Relaxed surfaces of Mo7Mg3O24 (P21)

Miller indices refer to the conventional cell with roughly a = 9.4 Å, b = 9.5 Å, c = 13.0 Å, beta = 90.3°. A slab's termination, or an adsorbate's site, needn't be the most stable one. Unless it was free, the lattice is the bulk crystal's, which may come from another functional.

A (001) slab with H added as an adsorbate (1 H, 6 Mg, 14 Mo and 48 O atoms, net moment 1 μB), relaxed in r2SCAN with the first 50 atoms held:
69
Lattice="9.4505 0 0 0 9.4974 0 0 0 27.3097" pbc="T T F"
O 8.584 9.37 6.066
O 5.432 4.602 6.161
O 8.434 6.682 6.843
O 5.753 1.858 6.897
O 7.967 3.784 7.23
Mo 7.986 8.321 7.241
Mo 6.186 3.555 7.271
O 6.251 8.501 7.398
Mg 4.784 0.376 7.688
Mg 9.331 5.072 7.666
O 3.064 1.592 7.925
O 1.505 6.401 8.055
O 1.179 3.648 8.417
O 3.498 8.369 8.413
O 5.588 3.951 8.912
O 8.837 8.744 8.944
Mo 2.147 2.407 9.137
Mo 2.55 7.153 9.213
O 8.665 5.558 9.54
O 5.295 0.775 9.571
O 3.552 5.939 9.942
O 1.03 1.092 9.971
O 3.186 3.067 10.352
O 1.407 7.958 10.503
Mg 4.76 4.396 10.641
Mo 0.001 9.217 10.625
O 7.929 0.765 10.915
Mo 6.064 1.123 11.073
O 6.362 5.674 11.129
Mo 8.057 5.937 11.096
O 8.384 7.686 11.416
O 5.828 2.788 11.499
O 5.408 0.088 12.295
O 0.554 0.133 12.446
O 8.872 4.881 12.363
O 4.018 4.837 12.515
O 3.599 7.537 13.311
O 1.043 2.937 13.394
O 3.064 0.925 13.681
Mo 1.369 1.188 13.713
Mo 3.362 5.872 13.737
O 1.497 5.513 13.894
Mo 9.425 4.468 14.184
Mg 4.666 9.144 14.169
O 8.019 3.21 14.307
O 6.24 7.816 14.457
O 8.396 5.841 14.838
O 5.874 1.19 14.868
O 4.131 5.524 15.239
O 0.761 0.809 15.27
Mo 6.899 2.392 15.596
Mo 7.285 7.104 15.659
O 0.636 3.952 15.965
O 3.823 8.775 16.003
O 5.925 3.577 16.415
O 8.24 8.35 16.411
O 7.925 1.635 16.782
O 6.329 6.312 16.876
Mg 0.044 0.327 17.043
Mg 4.67 5.091 17.071
O 1.414 8.364 17.445
O 3.161 3.862 17.535
Mo 3.152 8.315 17.544
Mo 1.435 3.479 17.57
O 1.212 1.738 17.913
O 3.718 6.717 17.942
O 3.658 0.05 18.849
O 0.701 4.367 18.809
H 3.094 0.841 18.878

A (001) slab with H added as an adsorbate (1 H, 6 Mg, 14 Mo and 48 O atoms, net moment 1 μB), relaxed in r2SCAN with the first 50 atoms held:
69
Lattice="9.4505 0 0 0 9.4974 0 0 0 27.3097" pbc="T T F"
O 8.584 9.37 6.066
O 5.432 4.602 6.161
O 8.434 6.682 6.843
O 5.753 1.858 6.897
O 7.967 3.784 7.23
Mo 7.986 8.321 7.241
Mo 6.186 3.555 7.271
O 6.251 8.501 7.398
Mg 4.784 0.376 7.688
Mg 9.331 5.072 7.666
O 3.064 1.592 7.925
O 1.505 6.401 8.055
O 1.179 3.648 8.417
O 3.498 8.369 8.413
O 5.588 3.951 8.912
O 8.837 8.744 8.944
Mo 2.147 2.407 9.137
Mo 2.55 7.153 9.213
O 8.665 5.558 9.54
O 5.295 0.775 9.571
O 3.552 5.939 9.942
O 1.03 1.092 9.971
O 3.186 3.067 10.352
O 1.407 7.958 10.503
Mg 4.76 4.396 10.641
Mo 0.001 9.217 10.625
O 7.929 0.765 10.915
Mo 6.064 1.123 11.073
O 6.362 5.674 11.129
Mo 8.057 5.937 11.096
O 8.384 7.686 11.416
O 5.828 2.788 11.499
O 5.408 0.088 12.295
O 0.554 0.133 12.446
O 8.872 4.881 12.363
O 4.018 4.837 12.515
O 3.599 7.537 13.311
O 1.043 2.937 13.394
O 3.064 0.925 13.681
Mo 1.369 1.188 13.713
Mo 3.362 5.872 13.737
O 1.497 5.513 13.894
Mo 9.425 4.468 14.184
Mg 4.666 9.144 14.169
O 8.019 3.21 14.307
O 6.24 7.816 14.457
O 8.396 5.841 14.838
O 5.874 1.19 14.868
O 4.131 5.524 15.239
O 0.761 0.809 15.27
Mo 6.931 2.36 15.593
Mo 7.278 7.1 15.665
O 0.63 3.999 15.969
O 3.867 8.605 15.996
O 6.024 3.578 16.434
O 8.283 8.312 16.412
O 7.92 1.561 16.77
O 6.272 6.346 16.88
Mg 4.716 4.968 17.006
Mg 0.068 0.349 17.09
O 3.279 3.555 17.212
Mo 1.543 3.52 17.503
Mo 3.231 8.226 17.581
O 1.516 8.581 17.64
O 0.985 1.927 18.002
O 3.491 6.332 18.003
H 2.705 5.891 18.404
O 1.275 4.721 18.704
O 4.039 9.173 18.719

A (001) slab (6 Mg, 14 Mo and 48 O atoms), relaxed in r2SCAN with the first 50 atoms held:
68
Lattice="9.4505 0 0 0 9.4974 0 0 0 27.3097" pbc="T T F"
O 8.584 9.37 6.066
O 5.432 4.602 6.161
O 8.434 6.682 6.843
O 5.753 1.858 6.897
O 7.967 3.784 7.23
Mo 7.986 8.321 7.241
Mo 6.186 3.555 7.271
O 6.251 8.501 7.398
Mg 4.784 0.376 7.688
Mg 9.331 5.072 7.666
O 3.064 1.592 7.925
O 1.505 6.401 8.055
O 1.179 3.648 8.417
O 3.498 8.369 8.413
O 5.588 3.951 8.912
O 8.837 8.744 8.944
Mo 2.147 2.407 9.137
Mo 2.55 7.153 9.213
O 8.665 5.558 9.54
O 5.295 0.775 9.571
O 3.552 5.939 9.942
O 1.03 1.092 9.971
O 3.186 3.067 10.352
O 1.407 7.958 10.503
Mg 4.76 4.396 10.641
Mo 0.001 9.217 10.625
O 7.929 0.765 10.915
Mo 6.064 1.123 11.073
O 6.362 5.674 11.129
Mo 8.057 5.937 11.096
O 8.384 7.686 11.416
O 5.828 2.788 11.499
O 5.408 0.088 12.295
O 0.554 0.133 12.446
O 8.872 4.881 12.363
O 4.018 4.837 12.515
O 3.599 7.537 13.311
O 1.043 2.937 13.394
O 3.064 0.925 13.681
Mo 1.369 1.188 13.713
Mo 3.362 5.872 13.737
O 1.497 5.513 13.894
Mo 9.425 4.468 14.184
Mg 4.666 9.144 14.169
O 8.019 3.21 14.307
O 6.24 7.816 14.457
O 8.396 5.841 14.838
O 5.874 1.19 14.868
O 4.131 5.524 15.239
O 0.761 0.809 15.27
Mo 6.887 2.382 15.618
Mo 7.267 7.136 15.682
O 0.602 4.002 15.847
O 3.851 8.699 15.906
O 5.94 3.593 16.424
O 8.236 8.368 16.415
O 7.926 1.616 16.77
O 6.351 6.313 16.888
Mg 0.097 0.302 17.14
Mg 4.639 5.107 17.12
O 3.178 3.736 17.409
Mo 3.239 8.288 17.538
Mo 1.442 3.56 17.556
O 1.456 8.508 17.565
O 0.994 1.92 17.949
O 3.67 6.59 17.909
O 0.839 4.604 18.731
O 3.973 9.329 18.665
